Relaxed point defects in ScZr6N8 (Fm-3m)

Each is one defect in a periodic cell, named by the atoms that it adds and removes. Nearby atoms may have rearranged, and its site needn't be the most stable one. Unless it was free, the lattice is the bulk crystal's, which may come from another functional.

One interstitial H atom (HN32Sc4Zr24), relaxed in r2SCAN with the lattice free:
61
Lattice="0 0 -9.0452 9.1064 0 0 0 -9.1064 0" pbc="T T T"
Sc 4.555 -4.552 -9.038
Sc 0.002 0.001 -9.038
N 4.555 -4.552 -6.872
N 0.002 0.001 -6.872
Zr 0.002 -6.826 -6.795
N 2.281 -6.831 -6.794
Zr 4.555 -6.827 -6.785
N 6.83 -6.831 -6.794
Zr 2.276 -4.552 -6.795
Zr 6.835 -4.552 -6.795
Zr 0.002 -2.278 -6.795
N 2.281 -2.274 -6.794
Zr 4.555 -2.278 -6.785
N 6.83 -2.274 -6.794
Zr 2.277 0.001 -6.785
Zr 6.834 0.001 -6.785
N 0.002 -4.552 -6.714
N 4.555 0.001 -6.679
N 4.555 -6.925 -4.516
Zr 2.268 -6.819 -4.53
Zr 6.842 -6.819 -4.53
N 0.002 -6.736 -4.531
Sc 0.002 -4.552 -4.544
N 2.186 -4.552 -4.531
N 6.925 -4.552 -4.531
N 0.002 -2.368 -4.531
Zr 2.268 -2.286 -4.53
Zr 6.842 -2.286 -4.53
N 4.555 -2.18 -4.516
N 2.375 0.001 -4.516
Sc 4.555 0.001 -4.512
N 6.736 0.001 -4.516
Zr 0.002 -6.794 -2.262
N 2.279 -6.829 -2.271
N 6.832 -6.829 -2.271
Zr 4.555 -6.723 -2.295
N 0.002 -4.552 -2.348
Zr 2.244 -4.552 -2.262
Zr 6.867 -4.552 -2.262
Zr 4.555 -2.382 -2.295
Zr 0.002 -2.311 -2.262
N 2.279 -2.276 -2.271
N 6.832 -2.276 -2.271
Zr 2.173 0.001 -2.295
N 4.555 0.001 -2.254
Zr 6.938 0.001 -2.295
N 4.555 -4.552 -2.193
N 0.002 0.001 -2.193
H 4.555 0.001 -1.222
N 0.002 -6.916 -0.007
Zr 2.278 -6.828 -0.012
Zr 6.833 -6.828 -0.012
N 4.555 -6.747 -0.026
N 2.365 -4.552 -0.007
N 6.745 -4.552 -0.007
N 4.555 -2.358 -0.026
Zr 2.278 -2.277 -0.012
Zr 6.833 -2.277 -0.012
N 0.002 -2.189 -0.007
N 2.197 0.001 -0.026
N 6.914 0.001 -0.026
